Relaxed structures from a DFT study of an adlayer of C6H6 on Si/Ti-terminated C54-TiSi2(131) (axes a < b < c)

They can include metastable forms and reference structures, such as a clean host or a free molecule. Learned potentials proposed many of the starting structures, and made any amorphous part.

A slab (C6H6Si48Ti24), relaxed in rev-vdW-DF2 with the first 36 atoms held:
84
Lattice="11.2998 0 0 -0.3276 9.7828 0 0 0 27.5" pbc="T T F"
Ti 2.534 0.134 6.02
Si -0.004 1.211 6
Si 8.731 2.317 6.04
Ti 6.192 3.394 6.02
Si 3.653 4.472 6
Si 1.088 5.578 6.04
Ti 9.849 6.655 6.02
Si 7.311 7.733 6
Si 4.746 8.839 6.04
Si 6.667 0.95 6.575
Si 4.103 2.057 6.615
Ti 1.564 3.134 6.595
Si 10.325 4.211 6.575
Si 7.76 5.317 6.615
Ti 5.221 6.395 6.595
Si 2.682 7.472 6.575
Si 0.117 8.578 6.615
Ti 8.879 9.656 6.595
Si 4.083 0.167 8.302
Si 1.518 1.274 8.342
Ti 10.279 2.351 8.322
Si 7.74 3.428 8.302
Si 5.175 4.535 8.342
Ti 2.636 5.612 8.322
Si 0.098 6.689 8.302
Si 8.832 7.796 8.342
Ti 6.294 8.873 8.322
Si 8.189 1.013 8.918
Ti 5.651 2.09 8.898
Si 3.112 3.168 8.878
Si 0.547 4.274 8.918
Ti 9.308 5.351 8.898
Si 6.769 6.428 8.878
Si 4.204 7.535 8.918
Ti 1.666 8.612 8.898
Si 10.427 9.69 8.878
Si 0.515 2.378 10.616
Si 4.181 5.646 10.621
Si 7.837 8.915 10.633
Si 5.601 0.262 10.681
Ti 3.046 1.328 10.676
Si 9.256 3.523 10.695
Ti 6.707 4.598 10.677
Si 1.602 6.78 10.688
Ti 10.368 7.85 10.686
Ti 9.735 1.049 11.245
Si 7.232 2.158 11.178
Ti 2.105 4.286 11.153
Si 10.87 5.405 11.215
Ti 5.739 7.563 11.177
Si 3.24 8.664 11.164
Si 4.618 3.256 11.259
Si 8.289 6.508 11.283
Si 0.619 9.777 11.302
Ti 7.136 0.302 12.885
Si 4.682 1.284 12.91
Ti 10.807 3.511 12.891
Si 8.335 4.575 12.928
Ti 3.151 6.798 12.864
Si 0.699 7.767 12.931
Si 1.967 2.485 12.965
Si 5.655 5.744 13.003
Si 9.276 8.986 12.984
Ti 6.202 3.269 13.427
Si 1.195 5.28 13.433
Si 7.192 7.624 13.392
Ti 2.237 9.776 13.428
Si 0.006 1.04 13.526
Si 8.719 2.157 13.544
Si 3.631 4.306 13.453
Si 4.758 8.636 13.506
Ti 9.827 6.566 13.845
C 8.791 5.609 15.839
C 10.846 7.546 15.839
C 9.494 7.958 15.801
H 9.243 9.019 15.822
H 10.394 4.142 15.871
H 7.996 4.864 15.859
C 10.139 5.205 15.858
C -0.141 6.178 15.905
C 8.468 6.985 15.852
H 0.339 8.293 15.863
H 0.902 5.865 15.975
H 7.428 7.293 15.956

A slab (C6H6Si48Ti24), relaxed in rev-vdW-DF2 with the first 36 atoms held:
84
Lattice="11.2998 0 0 -0.3276 9.7828 0 0 0 27.5" pbc="T T F"
Ti 2.534 0.134 6.02
Si -0.004 1.211 6
Si 8.731 2.317 6.04
Ti 6.192 3.394 6.02
Si 3.653 4.472 6
Si 1.088 5.578 6.04
Ti 9.849 6.655 6.02
Si 7.311 7.733 6
Si 4.746 8.839 6.04
Si 6.667 0.95 6.575
Si 4.103 2.057 6.615
Ti 1.564 3.134 6.595
Si 10.325 4.211 6.575
Si 7.76 5.317 6.615
Ti 5.221 6.395 6.595
Si 2.682 7.472 6.575
Si 0.117 8.578 6.615
Ti 8.879 9.656 6.595
Si 4.083 0.167 8.302
Si 1.518 1.274 8.342
Ti 10.279 2.351 8.322
Si 7.74 3.428 8.302
Si 5.175 4.535 8.342
Ti 2.636 5.612 8.322
Si 0.098 6.689 8.302
Si 8.832 7.796 8.342
Ti 6.294 8.873 8.322
Si 8.189 1.013 8.918
Ti 5.651 2.09 8.898
Si 3.112 3.168 8.878
Si 0.547 4.274 8.918
Ti 9.308 5.351 8.898
Si 6.769 6.428 8.878
Si 4.204 7.535 8.918
Ti 1.666 8.612 8.898
Si 10.427 9.69 8.878
Si 0.523 2.385 10.621
Si 4.179 5.654 10.633
Si 7.83 8.9 10.616
Si 5.598 0.262 10.695
Ti 3.049 1.337 10.677
Si 9.244 3.519 10.688
Ti 6.71 4.588 10.686
Si 1.616 6.784 10.681
Ti 10.361 7.849 10.675
Ti 9.747 1.025 11.153
Si 7.212 2.144 11.216
Ti 2.082 4.302 11.176
Si 10.882 5.403 11.164
Ti 5.749 7.57 11.245
Si 3.247 8.68 11.178
Si 4.631 3.247 11.283
Si 8.262 6.516 11.302
Si 0.632 9.777 11.259
Ti 7.149 0.249 12.891
Si 4.675 1.314 12.927
Ti 10.792 3.537 12.865
Si 8.34 4.505 12.933
Ti 3.151 6.825 12.885
Si 0.696 7.805 12.91
Si 1.997 2.484 13.004
Si 5.619 5.724 12.983
Si 9.282 9.007 12.965
Ti 2.543 0.008 13.427
Si 8.836 2.018 13.434
Si 3.534 4.364 13.391
Ti 9.878 6.514 13.428
Si -0.027 1.046 13.454
Si 1.1 5.374 13.506
Si 7.322 7.561 13.525
Si 4.733 8.679 13.544
Ti 6.166 3.303 13.846
C 5.08 2.393 15.838
C 7.223 4.231 15.836
C 5.891 4.706 15.798
H 5.691 5.778 15.821
H 6.612 0.852 15.874
H 4.249 1.688 15.854
C 6.408 1.926 15.86
C 7.471 2.85 15.908
C 4.822 3.782 15.851
H 8.05 4.939 15.865
H 8.497 2.489 15.987
H 3.798 4.14 15.956

A slab (C6H6Si48Ti24), relaxed in rev-vdW-DF2 with the first 36 atoms held:
84
Lattice="11.2998 0 0 -0.3276 9.7828 0 0 0 27.5" pbc="T T F"
Ti 2.534 0.134 6.02
Si -0.004 1.211 6
Si 8.731 2.317 6.04
Ti 6.192 3.394 6.02
Si 3.653 4.472 6
Si 1.088 5.578 6.04
Ti 9.849 6.655 6.02
Si 7.311 7.733 6
Si 4.746 8.839 6.04
Si 6.667 0.95 6.575
Si 4.103 2.057 6.615
Ti 1.564 3.134 6.595
Si 10.325 4.211 6.575
Si 7.76 5.317 6.615
Ti 5.221 6.395 6.595
Si 2.682 7.472 6.575
Si 0.117 8.578 6.615
Ti 8.879 9.656 6.595
Si 4.083 0.167 8.302
Si 1.518 1.274 8.342
Ti 10.279 2.351 8.322
Si 7.74 3.428 8.302
Si 5.175 4.535 8.342
Ti 2.636 5.612 8.322
Si 0.098 6.689 8.302
Si 8.832 7.796 8.342
Ti 6.294 8.873 8.322
Si 8.189 1.013 8.918
Ti 5.651 2.09 8.898
Si 3.112 3.168 8.878
Si 0.547 4.274 8.918
Ti 9.308 5.351 8.898
Si 6.769 6.428 8.878
Si 4.204 7.535 8.918
Ti 1.666 8.612 8.898
Si 10.427 9.69 8.878
Si 0.513 2.394 10.613
Ti 10.359 7.836 10.623
Si 7.839 8.904 10.608
Si 5.599 0.257 10.684
Ti 3.048 1.324 10.685
Si 9.254 3.509 10.669
Ti 6.704 4.582 10.669
Si 4.168 5.679 10.657
Si 1.604 6.752 10.66
Si 0.924 0.009 11.245
Ti 9.726 1.045 11.215
Si 7.213 2.151 11.185
Ti 2.084 4.3 11.235
Si 10.87 5.399 11.175
Si 3.181 8.639 11.165
Si 4.601 3.279 11.268
Si 8.265 6.526 11.28
Ti 5.748 7.581 11.293
Si 0.613 7.819 12.795
Ti 7.188 0.289 12.856
Ti 10.792 3.524 12.877
Si 8.34 4.529 12.885
Si 9.348 8.976 12.945
Si 4.628 1.37 12.953
Si 1.981 2.452 12.962
Si 5.665 5.701 12.961
Ti 3.117 6.881 13.073
Ti 9.853 6.504 13.43
Si 7.414 7.552 13.444
Si 4.737 8.83 13.412
Si 11.25 1.051 13.468
Si 8.743 2.129 13.544
Ti 6.211 3.279 13.45
Si 3.65 4.276 13.457
Si 1.016 5.409 13.471
Ti 2.208 9.743 13.488
C 2.036 8.071 15.39
C 4.79 8.788 15.436
H 0.994 7.779 15.531
C 3.037 7.033 15.562
C 4.375 7.381 15.58
C 4.063 0.016 15.698
H 2.727 6.027 15.837
H 5.141 6.63 15.785
H 5.777 9.025 15.843
C 2.404 9.414 15.753
H 4.36 1.022 15.997
H 1.96 0.341 16.067

A slab (C6H6Si48Ti24), relaxed in rev-vdW-DF2 with the first 36 atoms held:
84
Lattice="11.2998 0 0 -0.3276 9.7828 0 0 0 27.5" pbc="T T F"
Ti 2.534 0.134 6.02
Si -0.004 1.211 6
Si 8.731 2.317 6.04
Ti 6.192 3.394 6.02
Si 3.653 4.472 6
Si 1.088 5.578 6.04
Ti 9.849 6.655 6.02
Si 7.311 7.733 6
Si 4.746 8.839 6.04
Si 6.667 0.95 6.575
Si 4.103 2.057 6.615
Ti 1.564 3.134 6.595
Si 10.325 4.211 6.575
Si 7.76 5.317 6.615
Ti 5.221 6.395 6.595
Si 2.682 7.472 6.575
Si 0.117 8.578 6.615
Ti 8.879 9.656 6.595
Si 4.083 0.167 8.302
Si 1.518 1.274 8.342
Ti 10.279 2.351 8.322
Si 7.74 3.428 8.302
Si 5.175 4.535 8.342
Ti 2.636 5.612 8.322
Si 0.098 6.689 8.302
Si 8.832 7.796 8.342
Ti 6.294 8.873 8.322
Si 8.189 1.013 8.918
Ti 5.651 2.09 8.898
Si 3.112 3.168 8.878
Si 0.547 4.274 8.918
Ti 9.308 5.351 8.898
Si 6.769 6.428 8.878
Si 4.204 7.535 8.918
Ti 1.666 8.612 8.898
Si 10.427 9.69 8.878
Si 5.636 0.219 10.625
Si 0.501 2.399 10.592
Si 4.157 5.655 10.621
Si 7.843 8.902 10.619
Ti 3.044 1.313 10.656
Si 9.241 3.54 10.7
Ti 6.697 4.596 10.694
Si 1.598 6.787 10.713
Ti 10.361 7.858 10.685
Ti 9.726 1.048 11.19
Si 7.232 2.146 11.17
Si 10.87 5.423 11.192
Ti 5.761 7.543 11.19
Si 3.25 8.662 11.205
Si 0.945 0.008 11.283
Si 4.592 3.249 11.289
Ti 2.085 4.291 11.307
Si 8.276 6.508 11.281
Si 4.738 1.17 12.697
Ti 7.142 0.268 12.876
Si 1.882 2.383 12.928
Ti 10.78 3.554 12.879
Ti 3.149 6.832 12.905
Si 8.305 4.553 12.999
Si 5.658 5.78 13.031
Si 0.7 7.867 12.981
Si 9.308 9.004 12.972
Si 3.69 4.404 13.379
Si 11.16 1.085 13.504
Si 8.73 2.126 13.483
Ti 6.129 3.219 13.479
Si 1.027 5.46 13.537
Ti 9.856 6.537 13.452
Si 7.294 7.579 13.51
Ti 2.605 0.086 13.557
Si 4.843 8.543 13.568
C 2.78 2.203 14.924
C 3.942 3.214 14.983
C 5.286 2.612 15.348
H 1.849 2.684 15.275
C 2.994 0.901 15.573
H 6.06 3.372 15.654
H 3.701 3.991 15.739
H 2.091 0.369 15.927
C 5.34 1.39 16.076
C 4.238 0.562 16.175
H 6.291 1.093 16.521
H 3.987 9.399 16.714

A slab (C12H12Si48Ti24), relaxed in rev-vdW-DF2 with the first 36 atoms held:
96
Lattice="11.2998 0 0 -0.3276 9.7828 0 0 0 27.5" pbc="T T F"
Ti 2.534 0.134 6.02
Si -0.004 1.211 6
Si 8.731 2.317 6.04
Ti 6.192 3.394 6.02
Si 3.653 4.472 6
Si 1.088 5.578 6.04
Ti 9.849 6.655 6.02
Si 7.311 7.733 6
Si 4.746 8.839 6.04
Si 6.667 0.95 6.575
Si 4.103 2.057 6.615
Ti 1.564 3.134 6.595
Si 10.325 4.211 6.575
Si 7.76 5.317 6.615
Ti 5.221 6.395 6.595
Si 2.682 7.472 6.575
Si 0.117 8.578 6.615
Ti 8.879 9.656 6.595
Si 4.083 0.167 8.302
Si 1.518 1.274 8.342
Ti 10.279 2.351 8.322
Si 7.74 3.428 8.302
Si 5.175 4.535 8.342
Ti 2.636 5.612 8.322
Si 0.098 6.689 8.302
Si 8.832 7.796 8.342
Ti 6.294 8.873 8.322
Si 8.189 1.013 8.918
Ti 5.651 2.09 8.898
Si 3.112 3.168 8.878
Si 0.547 4.274 8.918
Ti 9.308 5.351 8.898
Si 6.769 6.428 8.878
Si 4.204 7.535 8.918
Ti 1.666 8.612 8.898
Si 10.427 9.69 8.878
Si 0.525 2.384 10.625
Si 4.171 5.637 10.618
Si 7.841 8.906 10.629
Si 5.588 0.259 10.686
Ti 3.054 1.325 10.683
Si 9.26 3.518 10.675
Ti 6.702 4.587 10.668
Si 1.607 6.787 10.702
Ti 10.367 7.862 10.68
Ti 5.756 7.547 11.136
Ti 9.726 1.038 11.188
Si 7.225 2.141 11.164
Ti 2.095 4.304 11.232
Si 10.886 5.426 11.196
Si 3.229 8.664 11.215
Si 4.605 3.253 11.3
Si 8.283 6.51 11.256
Si 0.652 9.762 11.293
Ti 7.134 0.273 12.864
Si 4.689 1.241 12.922
Ti 10.796 3.548 12.867
Si 8.342 4.537 12.861
Ti 3.16 6.771 12.89
Si 0.68 7.822 12.947
Si 1.961 2.468 12.979
Si 5.622 5.752 12.973
Si 9.32 8.999 13.019
Si 11.186 1.099 13.405
Ti 6.223 3.261 13.424
Si 7.27 7.559 13.388
Si 4.865 8.523 13.443
Si 8.743 2.106 13.52
Si 3.666 4.303 13.527
Si 1.101 5.375 13.524
Ti 9.84 6.514 13.52
Ti 2.516 0.057 13.856
C 3.61 1.027 15.808
C 2.279 1.506 15.78
H 4.439 1.734 15.809
H 2.082 2.579 15.787
H 10.795 6.437 15.844
C 1.21 0.584 15.867
H 9.895 4.136 15.914
H 2.668 7.431 15.91
H 0.308 8.281 15.909
C 2.466 8.505 15.887
C 1.141 8.978 15.877
C 3.53 9.43 15.903
H 0.187 0.945 15.973
H 4.558 9.07 15.963
C 9.236 4.976 16.145
C 9.728 6.289 16.066
H 9.271 8.397 16.318
C 8.892 7.375 16.375
C 7.916 4.753 16.543
H 7.542 3.728 16.62
C 7.087 5.834 16.85
C 7.571 7.141 16.766
H 6.916 7.984 16.992
H 6.051 5.657 17.147

A slab (C12H12Si48Ti24), relaxed in rev-vdW-DF2 with the first 36 atoms held:
96
Lattice="11.2998 0 0 -0.3276 9.7828 0 0 0 27.5" pbc="T T F"
Ti 2.534 0.134 6.02
Si -0.004 1.211 6
Si 8.731 2.317 6.04
Ti 6.192 3.394 6.02
Si 3.653 4.472 6
Si 1.088 5.578 6.04
Ti 9.849 6.655 6.02
Si 7.311 7.733 6
Si 4.746 8.839 6.04
Si 6.667 0.95 6.575
Si 4.103 2.057 6.615
Ti 1.564 3.134 6.595
Si 10.325 4.211 6.575
Si 7.76 5.317 6.615
Ti 5.221 6.395 6.595
Si 2.682 7.472 6.575
Si 0.117 8.578 6.615
Ti 8.879 9.656 6.595
Si 4.083 0.167 8.302
Si 1.518 1.274 8.342
Ti 10.279 2.351 8.322
Si 7.74 3.428 8.302
Si 5.175 4.535 8.342
Ti 2.636 5.612 8.322
Si 0.098 6.689 8.302
Si 8.832 7.796 8.342
Ti 6.294 8.873 8.322
Si 8.189 1.013 8.918
Ti 5.651 2.09 8.898
Si 3.112 3.168 8.878
Si 0.547 4.274 8.918
Ti 9.308 5.351 8.898
Si 6.769 6.428 8.878
Si 4.204 7.535 8.918
Ti 1.666 8.612 8.898
Si 10.427 9.69 8.878
Si 0.525 2.385 10.625
Si 4.17 5.637 10.618
Si 7.842 8.906 10.628
Si 5.589 0.259 10.685
Ti 3.054 1.325 10.683
Si 9.26 3.519 10.676
Ti 6.702 4.587 10.668
Si 1.607 6.787 10.703
Ti 10.367 7.863 10.679
Ti 5.757 7.547 11.135
Ti 9.725 1.04 11.189
Si 7.226 2.142 11.163
Ti 2.094 4.305 11.234
Si 10.886 5.426 11.198
Si 3.229 8.663 11.214
Si 4.604 3.253 11.299
Si 8.283 6.511 11.257
Si 0.652 9.763 11.293
Ti 7.134 0.275 12.863
Si 4.69 1.242 12.919
Ti 10.797 3.547 12.868
Si 8.342 4.539 12.864
Ti 3.16 6.771 12.891
Si 0.681 7.824 12.948
Si 1.961 2.466 12.978
Si 5.622 5.752 12.972
Si 9.319 9 13.016
Si 11.186 1.098 13.407
Ti 6.222 3.261 13.421
Si 7.269 7.559 13.39
Si 4.865 8.524 13.439
Si 8.742 2.109 13.524
Si 3.667 4.303 13.527
Si 1.097 5.379 13.526
Ti 9.838 6.519 13.523
Ti 2.522 0.056 13.856
C 3.611 1.041 15.807
C 2.273 1.502 15.782
H 4.43 1.76 15.805
H 2.063 2.572 15.788
C 1.217 0.566 15.87
H 9.722 4.195 15.936
H 10.794 6.423 15.851
H 2.714 7.438 15.907
H 0.346 8.254 15.913
C 2.498 8.509 15.885
C 1.166 8.964 15.878
C 3.55 9.447 15.899
H 0.19 0.915 15.977
H 4.583 9.101 15.954
C 9.718 6.356 16.073
C 9.129 5.085 16.16
H 9.421 8.495 16.315
C 8.967 7.504 16.378
H 7.344 3.972 16.645
C 7.796 4.965 16.562
C 7.632 7.373 16.769
C 7.052 6.106 16.861
H 7.044 8.266 16.991
H 6.005 6.01 17.158

A slab (C12H12Si48Ti24), relaxed in rev-vdW-DF2 with the first 36 atoms held:
96
Lattice="11.2998 0 0 -0.3276 9.7828 0 0 0 27.5" pbc="T T F"
Ti 2.534 0.134 6.02
Si -0.004 1.211 6
Si 8.731 2.317 6.04
Ti 6.192 3.394 6.02
Si 3.653 4.472 6
Si 1.088 5.578 6.04
Ti 9.849 6.655 6.02
Si 7.311 7.733 6
Si 4.746 8.839 6.04
Si 6.667 0.95 6.575
Si 4.103 2.057 6.615
Ti 1.564 3.134 6.595
Si 10.325 4.211 6.575
Si 7.76 5.317 6.615
Ti 5.221 6.395 6.595
Si 2.682 7.472 6.575
Si 0.117 8.578 6.615
Ti 8.879 9.656 6.595
Si 4.083 0.167 8.302
Si 1.518 1.274 8.342
Ti 10.279 2.351 8.322
Si 7.74 3.428 8.302
Si 5.175 4.535 8.342
Ti 2.636 5.612 8.322
Si 0.098 6.689 8.302
Si 8.832 7.796 8.342
Ti 6.294 8.873 8.322
Si 8.189 1.013 8.918
Ti 5.651 2.09 8.898
Si 3.112 3.168 8.878
Si 0.547 4.274 8.918
Ti 9.308 5.351 8.898
Si 6.769 6.428 8.878
Si 4.204 7.535 8.918
Ti 1.666 8.612 8.898
Si 10.427 9.69 8.878
Si 0.513 2.376 10.618
Si 4.184 5.645 10.628
Si 7.84 8.906 10.625
Si 5.602 0.257 10.675
Ti 3.044 1.326 10.668
Si 9.25 3.526 10.702
Ti 6.71 4.601 10.679
Si 1.603 6.78 10.685
Ti 10.368 7.846 10.683
Ti 2.099 4.286 11.135
Ti 9.737 1.043 11.233
Si 7.228 2.164 11.197
Si 10.871 5.402 11.215
Ti 5.74 7.56 11.189
Si 3.24 8.663 11.163
Si 4.625 3.249 11.256
Si 8.294 6.501 11.293
Si 0.619 9.775 11.3
Ti 7.138 0.286 12.867
Si 4.684 1.276 12.861
Ti 10.803 3.51 12.891
Si 8.323 4.561 12.948
Ti 3.148 6.796 12.863
Si 0.704 7.763 12.92
Si 1.964 2.491 12.972
Si 5.662 5.737 13.017
Si 9.275 8.989 12.978
Ti 2.565 0 13.423
Si 3.612 4.298 13.388
Si 1.208 5.261 13.442
Si 7.201 7.619 13.406
Si 0.007 1.042 13.528
Si 8.741 2.115 13.525
Ti 6.181 3.255 13.521
Si 4.757 8.629 13.523
Ti 9.834 6.578 13.856
H 7.136 3.143 15.849
C 10.9 7.584 15.81
C 9.554 8.018 15.783
H 0.404 8.32 15.808
H 9.321 9.084 15.788
H 6.122 0.889 15.922
H 10.399 4.188 15.906
H 8.014 4.955 15.912
C 10.161 5.254 15.884
C 8.82 5.682 15.876
C -0.106 6.213 15.899
C 8.515 7.061 15.866
H 0.934 5.888 15.951
H 7.481 7.389 15.975
C 5.505 1.762 16.148
C 6.062 3.049 16.068
H 5.711 5.178 16.317
C 5.281 4.175 16.374
C 4.175 1.606 16.544
H 3.749 0.601 16.623
C 3.4 2.727 16.846
C 3.949 4.009 16.76
H 3.336 4.884 16.983
H 2.356 2.603 17.139

A slab (C18H18Si48Ti24), relaxed in rev-vdW-DF2 with the first 36 atoms held:
108
Lattice="11.2998 0 0 -0.3276 9.7828 0 0 0 27.5" pbc="T T F"
Ti 2.534 0.134 6.02
Si -0.004 1.211 6
Si 8.731 2.317 6.04
Ti 6.192 3.394 6.02
Si 3.653 4.472 6
Si 1.088 5.578 6.04
Ti 9.849 6.655 6.02
Si 7.311 7.733 6
Si 4.746 8.839 6.04
Si 6.667 0.95 6.575
Si 4.103 2.057 6.615
Ti 1.564 3.134 6.595
Si 10.325 4.211 6.575
Si 7.76 5.317 6.615
Ti 5.221 6.395 6.595
Si 2.682 7.472 6.575
Si 0.117 8.578 6.615
Ti 8.879 9.656 6.595
Si 4.083 0.167 8.302
Si 1.518 1.274 8.342
Ti 10.279 2.351 8.322
Si 7.74 3.428 8.302
Si 5.175 4.535 8.342
Ti 2.636 5.612 8.322
Si 0.098 6.689 8.302
Si 8.832 7.796 8.342
Ti 6.294 8.873 8.322
Si 8.189 1.013 8.918
Ti 5.651 2.09 8.898
Si 3.112 3.168 8.878
Si 0.547 4.274 8.918
Ti 9.308 5.351 8.898
Si 6.769 6.428 8.878
Si 4.204 7.535 8.918
Ti 1.666 8.612 8.898
Si 10.427 9.69 8.878
Si 0.525 2.382 10.623
Si 4.181 5.647 10.627
Si 7.833 8.896 10.621
Si 5.596 0.263 10.697
Ti 3.051 1.337 10.673
Si 9.245 3.521 10.69
Ti 6.712 4.591 10.69
Si 1.616 6.777 10.675
Ti 10.364 7.851 10.67
Ti 9.745 1.026 11.143
Si 7.215 2.145 11.209
Ti 2.086 4.294 11.172
Si 10.877 5.409 11.18
Ti 5.75 7.564 11.214
Si 3.242 8.682 11.189
Si 4.636 3.24 11.28
Si 8.273 6.513 11.313
Si 0.64 9.772 11.271
Ti 7.143 0.253 12.886
Si 4.67 1.296 12.92
Ti 10.792 3.533 12.862
Si 8.347 4.51 12.933
Ti 3.15 6.807 12.869
Si 0.703 7.791 12.865
Si 1.991 2.476 13.011
Si 5.612 5.737 12.98
Si 9.277 9.004 12.966
Si 11.247 1.047 13.421
Si 8.844 2.002 13.44
Si 3.545 4.349 13.383
Ti 2.539 -0.001 13.51
Si 1.129 5.339 13.495
Ti 9.881 6.525 13.51
Si 7.273 7.568 13.507
Si 4.762 8.635 13.521
Ti 6.162 3.308 13.831
H 11.001 7.292 15.308
H 1.014 9.131 15.323
H 6.82 0.908 15.837
H 4.399 1.535 15.798
C 6.525 1.962 15.833
C 5.162 2.311 15.797
C 4.783 3.673 15.82
C 7.138 4.33 15.814
C 5.771 4.687 15.783
H 7.898 5.108 15.825
H 5.481 5.739 15.796
H 8.562 2.707 15.943
C 7.505 2.975 15.884
H 3.73 3.937 15.923
H 9.135 8.798 15.979
C 10.28 6.968 16.09
C 1.687 9.543 16.103
H 0.931 1.626 16.219
H 2.894 7.754 16.218
H -0.01 5.09 16.433
C 9.274 7.85 16.504
C 2.697 8.739 16.647
C 1.732 1.019 16.65
C 10.496 5.761 16.769
C 8.466 7.509 17.591
C 2.465 1.473 17.748
C 3.436 9.206 17.735
C 9.694 5.435 17.864
H 7.67 8.186 17.909
H 2.252 2.452 18.18
H 4.23 8.587 18.159
C 3.48 0.676 18.285
C 8.679 6.307 18.268
H 9.854 4.497 18.398
H 4.059 1.037 19.137
H 8.047 6.043 19.118

A slab (C18H18Si48Ti24), relaxed in rev-vdW-DF2 with the first 36 atoms held:
108
Lattice="11.2998 0 0 -0.3276 9.7828 0 0 0 27.5" pbc="T T F"
Ti 2.534 0.134 6.02
Si -0.004 1.211 6
Si 8.731 2.317 6.04
Ti 6.192 3.394 6.02
Si 3.653 4.472 6
Si 1.088 5.578 6.04
Ti 9.849 6.655 6.02
Si 7.311 7.733 6
Si 4.746 8.839 6.04
Si 6.667 0.95 6.575
Si 4.103 2.057 6.615
Ti 1.564 3.134 6.595
Si 10.325 4.211 6.575
Si 7.76 5.317 6.615
Ti 5.221 6.395 6.595
Si 2.682 7.472 6.575
Si 0.117 8.578 6.615
Ti 8.879 9.656 6.595
Si 4.083 0.167 8.302
Si 1.518 1.274 8.342
Ti 10.279 2.351 8.322
Si 7.74 3.428 8.302
Si 5.175 4.535 8.342
Ti 2.636 5.612 8.322
Si 0.098 6.689 8.302
Si 8.832 7.796 8.342
Ti 6.294 8.873 8.322
Si 8.189 1.013 8.918
Ti 5.651 2.09 8.898
Si 3.112 3.168 8.878
Si 0.547 4.274 8.918
Ti 9.308 5.351 8.898
Si 6.769 6.428 8.878
Si 4.204 7.535 8.918
Ti 1.666 8.612 8.898
Si 10.427 9.69 8.878
Si 0.525 2.383 10.623
Si 4.18 5.647 10.627
Si 7.833 8.896 10.62
Si 5.596 0.263 10.696
Ti 3.051 1.337 10.672
Si 9.245 3.522 10.691
Ti 6.711 4.591 10.69
Si 1.616 6.777 10.674
Ti 10.364 7.851 10.669
Ti 9.744 1.026 11.143
Si 7.215 2.145 11.21
Ti 2.086 4.295 11.171
Si 10.876 5.409 11.181
Ti 5.75 7.565 11.215
Si 3.243 8.682 11.189
Si 4.636 3.24 11.278
Si 8.273 6.513 11.315
Si 0.64 9.772 11.269
Ti 7.143 0.253 12.886
Si 4.669 1.297 12.918
Ti 10.791 3.532 12.863
Si 8.347 4.51 12.935
Ti 3.149 6.807 12.87
Si 0.703 7.791 12.864
Si 1.991 2.477 13.01
Si 5.612 5.737 12.981
Si 9.274 9.002 12.959
Si 11.248 1.044 13.416
Si 8.844 2 13.443
Si 3.546 4.349 13.38
Ti 2.538 0 13.508
Si 1.129 5.337 13.498
Ti 9.881 6.527 13.512
Si 7.273 7.568 13.511
Si 4.759 8.637 13.521
Ti 6.158 3.308 13.83
H 11.046 7.263 15.314
H 1.062 9.103 15.335
H 6.79 0.901 15.835
H 4.374 1.547 15.791
C 6.504 1.957 15.83
C 5.143 2.317 15.792
C 4.775 3.682 15.817
C 7.135 4.32 15.814
C 5.771 4.688 15.781
H 7.9 5.092 15.827
H 5.49 5.742 15.796
H 8.546 2.685 15.946
C 7.492 2.962 15.884
H 3.724 3.953 15.92
H 9.259 8.882 15.935
C 10.299 6.992 16.089
C 1.705 9.561 16.115
H 0.871 1.599 16.172
H 2.986 7.829 16.289
H -0.103 5.066 16.472
C 9.336 7.934 16.473
C 1.689 1.036 16.629
C 2.738 8.812 16.694
C 10.435 5.784 16.786
C 8.49 7.652 17.548
C 2.385 1.544 17.727
H 7.727 8.376 17.842
C 3.435 9.332 17.786
C 9.597 5.518 17.869
H 2.124 2.524 18.132
C 8.624 6.449 18.244
H 4.245 8.756 18.238
C 3.419 0.801 18.301
H 9.694 4.579 18.418
H 7.962 6.231 19.084
H 3.967 1.205 19.155
